Relaxed structures: Fm-3m LuS(100) on Pmn21 AgCu2PS4(010)

10 cells of LuS(100) on 3 of AgCu2PS4(010), with [011] along [100]; the film is strained by +0.4% and −2.3% in the plane and +0.4% along its normal. The learned potential PET-MAD placed the film on the substrate, for up to three pairs of terminations. DFT then relaxed up to 6 Å on each side of the interface, with the rest of the substrate held and the rest of the film rigid, and the same atoms of each slab alone.

The interface (18 Ag, 36 Cu, 50 Lu, 18 P and 122 S atoms), relaxed in r2SCAN+rVV10:
244
Lattice="0 7.5813 0 -18.444 0 0 0 0 44.8" pbc="T T F"
S -13.11 2.127 7.079
S -6.962 2.127 7.079
S -0.814 2.127 7.079
S -13.109 5.477 7.091
S -6.961 5.477 7.091
S -0.813 5.477 7.091
S -16.429 3.796 7.587
S -10.281 3.796 7.587
S -4.133 3.796 7.587
Cu -15.18 1.991 7.878
Cu -9.032 1.991 7.878
Cu -2.884 1.991 7.878
Cu -15.182 5.6 7.883
Cu -9.034 5.6 7.883
Cu -2.886 5.6 7.883
P -12.348 3.799 7.987
P -6.2 3.799 7.987
P -0.052 3.799 7.987
Ag -12.361 0.015 8.32
Ag -6.213 0.015 8.32
Ag -0.065 0.015 8.32
S -15.98 0.005 8.502
S -9.833 0.005 8.502
S -3.685 0.005 8.502
S -12.825 3.792 10.047
S -6.677 3.792 10.047
S -0.529 3.792 10.047
Ag -15.37 3.795 10.055
Ag -9.222 3.795 10.055
Ag -3.074 3.795 10.055
P -15.393 0.003 10.497
P -9.245 0.003 10.497
P -3.097 0.003 10.497
S -13.332 -0.001 10.691
S -7.184 -0.001 10.691
S -1.036 -0.001 10.691
Cu -18.431 1.934 11.22
Cu -12.283 1.934 11.22
Cu -6.135 1.934 11.22
Cu -18.437 5.644 11.226
Cu -12.289 5.644 11.226
Cu -6.141 5.644 11.226
S -16.165 1.702 11.394
S -10.017 1.702 11.394
S -3.869 1.702 11.394
S -16.169 5.887 11.394
S -10.021 5.887 11.394
S -3.873 5.887 11.394
S -13.082 2.115 13.386
S -6.934 2.115 13.386
S -0.786 2.115 13.386
S -13.082 5.466 13.386
S -6.934 5.466 13.386
S -0.786 5.466 13.386
Cu -15.339 1.875 13.53
Cu -9.191 1.875 13.53
Cu -3.043 1.875 13.53
Cu -15.339 5.706 13.53
Cu -9.191 5.706 13.53
Cu -3.043 5.706 13.53
S -16.41 3.791 14.124
S -10.262 3.791 14.124
S -4.114 3.791 14.124
P -12.32 3.791 14.331
P -6.172 3.791 14.331
P -0.024 3.791 14.331
Ag -18.431 0 14.577
Ag -12.283 0 14.577
Ag -6.136 0 14.577
S -15.933 0 14.678
S -9.785 0 14.678
S -3.637 0 14.678
S -12.859 3.791 16.332
S -6.711 3.791 16.332
S -0.563 3.791 16.332
Ag -15.357 3.791 16.433
Ag -9.209 3.791 16.433
Ag -3.062 3.791 16.433
P -15.394 0 16.679
P -9.246 0 16.679
P -3.098 0 16.679
S -13.336 0 16.887
S -7.188 0 16.887
S -1.04 0 16.887
Cu -18.413 1.916 17.48
Cu -12.265 1.916 17.48
Cu -6.117 1.916 17.48
Cu -18.413 5.666 17.48
Cu -12.265 5.666 17.48
Cu -6.117 5.666 17.48
S -16.156 1.676 17.624
S -10.008 1.676 17.624
S -3.86 1.676 17.624
S -16.156 5.906 17.624
S -10.008 5.906 17.624
S -3.86 5.906 17.624
S -0.786 5.439 19.538
S -13.164 2.042 19.602
S -0.644 2.006 19.633
S -6.81 2.187 19.625
S -6.918 5.52 19.614
Cu -2.874 1.989 19.676
S -13.16 5.412 19.675
Cu -3.019 5.937 19.732
Cu -9.097 1.733 19.839
Cu -15.468 5.589 19.841
Cu -9.218 5.588 19.805
Cu -15.477 1.977 19.888
S -3.935 3.904 20.197
S -10.361 3.692 20.397
P -5.975 3.889 20.505
P -12.518 3.691 20.738
P -0.277 3.788 20.724
S -3.779 0.242 20.766
S -16.556 3.826 20.863
S -10.015 7.463 20.88
Ag -12.555 0.01 21.092
Ag -0.387 7.424 21.109
Ag -6.167 7.355 21.249
S -16.026 7.553 21.163
P -8.38 0.705 21.836
Ag -2.201 3.236 22.306
P -2.697 6.935 22.316
S -6.225 4.111 22.509
Ag -9.357 4.541 22.487
P -14.52 7.206 22.629
Ag -13.606 3.131 22.951
Cu -17.24 0.633 23.139
Cu -4.628 5.972 23.214
Cu -16.904 4.339 23.267
S -8.778 1.971 23.427
Cu -4.881 2.569 23.601
S -14.959 5.284 23.734
S -18.23 2.6 23.786
S -18.322 6.301 23.8
S -5.672 0.472 23.944
S -2.471 0.9 23.889
S -15.062 1.163 24.049
Cu -10.954 2.435 24.021
S -11.724 0.392 24.184
S -11.622 4.499 24.236
S -3.476 4.291 24.308
S -8.093 5.713 24.351
Cu -10.259 6.337 24.433
Lu -0.88 4.418 25.184
Lu -7.809 0.475 25.386
Lu -0.406 0.644 25.515
Lu -4.085 0.702 25.932
Lu -15.304 4.596 26.183
Lu -11.512 0.738 26.629
Lu -15.211 0.756 26.711
Lu -11.469 4.494 26.714
Lu -7.795 4.594 26.654
S -17.057 2.641 26.844
S -9.541 2.563 26.809
S -5.99 2.573 26.792
Lu -4.056 4.45 26.764
S -2.203 6.416 26.812
S -2.175 2.511 26.866
S -13.399 2.683 26.86
S -13.388 6.375 26.888
S -5.889 6.435 26.909
S -17.052 6.458 26.861
S -9.647 6.49 27.029
S -15.175 4.517 29.441
S -15.171 0.728 29.47
S -11.494 0.735 29.471
S -7.785 0.716 29.519
S -4.09 0.717 29.47
S -0.4 0.717 29.513
Lu -17.017 2.62 29.494
Lu -13.334 2.63 29.543
Lu -9.628 2.61 29.514
Lu -5.942 2.606 29.508
Lu -2.237 2.607 29.51
S -11.478 4.508 29.49
S -7.787 4.511 29.453
S -4.088 4.499 29.48
S -0.408 4.514 29.505
Lu -17.014 6.409 29.511
Lu -13.331 6.41 29.548
Lu -5.932 6.401 29.546
Lu -2.242 6.406 29.495
Lu -9.648 6.417 29.601
Lu -15.162 0.72 32.201
Lu -11.473 0.72 32.201
Lu -7.785 0.72 32.201
Lu -4.096 0.72 32.201
Lu -0.407 0.72 32.201
S -17.007 2.615 32.201
S -13.318 2.615 32.201
S -9.629 2.615 32.201
S -5.94 2.615 32.201
S -2.252 2.615 32.201
Lu -15.162 4.51 32.201
Lu -11.473 4.51 32.201
Lu -7.785 4.51 32.201
Lu -4.096 4.51 32.201
Lu -0.407 4.51 32.201
S -17.007 6.406 32.201
S -13.318 6.406 32.201
S -9.629 6.406 32.201
S -5.94 6.406 32.201
S -2.252 6.406 32.201
S -15.164 0.72 34.838
S -11.475 0.72 34.838
S -7.786 0.72 34.838
S -4.097 0.72 34.838
S -0.408 0.72 34.838
S -15.164 4.511 34.838
S -11.475 4.511 34.838
S -7.786 4.511 34.838
S -4.097 4.511 34.838
S -0.408 4.511 34.838
Lu -17.008 2.614 34.907
Lu -13.319 2.614 34.907
Lu -9.63 2.614 34.907
Lu -5.941 2.614 34.907
Lu -2.252 2.614 34.907
Lu -17.008 6.404 34.907
Lu -13.319 6.404 34.907
Lu -9.63 6.404 34.907
Lu -5.941 6.404 34.907
Lu -2.252 6.404 34.907
Lu -15.161 0.717 37.403
Lu -11.473 0.717 37.403
Lu -7.784 0.717 37.403
Lu -4.095 0.717 37.403
Lu -0.406 0.717 37.403
Lu -15.161 4.507 37.403
Lu -11.473 4.507 37.403
Lu -7.784 4.507 37.403
Lu -4.095 4.507 37.403
Lu -0.406 4.507 37.403
S -17.005 2.613 37.74
S -13.316 2.613 37.74
S -9.628 2.613 37.74
S -5.939 2.613 37.74
S -2.25 2.613 37.74
S -17.005 6.404 37.74
S -13.316 6.404 37.74
S -9.628 6.404 37.74
S -5.939 6.404 37.74
S -2.25 6.404 37.74

The strained slab of Fm-3m LuS(100) alone (50 Lu and 50 S atoms), relaxed in r2SCAN+rVV10:
100
Lattice="0 7.5813 0 -18.444 0 0 0 0 25.6" pbc="T T F"
S -17.006 2.627 7.258
S -13.317 2.627 7.258
S -9.628 2.627 7.258
S -5.939 2.627 7.258
S -2.251 2.627 7.258
S -17.006 6.418 7.258
S -13.317 6.418 7.258
S -9.628 6.418 7.258
S -5.939 6.418 7.258
S -2.251 6.418 7.258
Lu -15.161 0.732 7.664
Lu -11.473 0.732 7.664
Lu -7.784 0.732 7.664
Lu -4.095 0.732 7.664
Lu -0.406 0.732 7.664
Lu -15.161 4.523 7.664
Lu -11.473 4.523 7.664
Lu -7.784 4.523 7.664
Lu -4.095 4.523 7.664
Lu -0.406 4.523 7.664
Lu -17.006 2.628 10.051
Lu -13.317 2.628 10.051
Lu -9.629 2.628 10.051
Lu -5.94 2.628 10.051
Lu -2.251 2.628 10.051
Lu -17.006 6.418 10.051
Lu -13.317 6.418 10.051
Lu -9.629 6.418 10.051
Lu -5.94 6.418 10.051
Lu -2.251 6.418 10.051
S -15.162 0.732 10.199
S -11.473 0.732 10.199
S -7.784 0.732 10.199
S -4.095 0.732 10.199
S -0.406 0.732 10.199
S -15.162 4.523 10.199
S -11.473 4.523 10.199
S -7.784 4.523 10.199
S -4.095 4.523 10.199
S -0.406 4.523 10.199
Lu -15.162 0.733 12.802
Lu -11.473 0.733 12.802
Lu -7.784 0.733 12.802
Lu -4.095 0.733 12.802
Lu -0.407 0.733 12.802
S -17.006 2.628 12.802
S -13.317 2.628 12.802
S -9.629 2.628 12.802
S -5.94 2.628 12.802
S -2.251 2.628 12.802
Lu -15.162 4.523 12.802
Lu -11.473 4.523 12.802
Lu -7.784 4.523 12.802
Lu -4.095 4.523 12.802
Lu -0.407 4.523 12.802
S -17.006 6.419 12.802
S -13.317 6.419 12.802
S -9.629 6.419 12.802
S -5.94 6.419 12.802
S -2.251 6.419 12.802
S -15.163 0.733 15.439
S -11.474 0.733 15.439
S -7.785 0.733 15.439
S -4.096 0.733 15.439
S -0.408 0.733 15.439
S -15.163 4.523 15.439
S -11.474 4.523 15.439
S -7.785 4.523 15.439
S -4.096 4.523 15.439
S -0.408 4.523 15.439
Lu -17.007 2.627 15.508
Lu -13.318 2.627 15.508
Lu -9.629 2.627 15.508
Lu -5.941 2.627 15.508
Lu -2.252 2.627 15.508
Lu -17.007 6.417 15.508
Lu -13.318 6.417 15.508
Lu -9.629 6.417 15.508
Lu -5.941 6.417 15.508
Lu -2.252 6.417 15.508
Lu -15.161 0.73 18.004
Lu -11.472 0.73 18.004
Lu -7.783 0.73 18.004
Lu -4.094 0.73 18.004
Lu -0.406 0.73 18.004
Lu -15.161 4.52 18.004
Lu -11.472 4.52 18.004
Lu -7.783 4.52 18.004
Lu -4.094 4.52 18.004
Lu -0.406 4.52 18.004
S -17.005 2.626 18.341
S -13.316 2.626 18.341
S -9.627 2.626 18.341
S -5.938 2.626 18.341
S -2.249 2.626 18.341
S -17.005 6.417 18.341
S -13.316 6.417 18.341
S -9.627 6.417 18.341
S -5.938 6.417 18.341
S -2.249 6.417 18.341
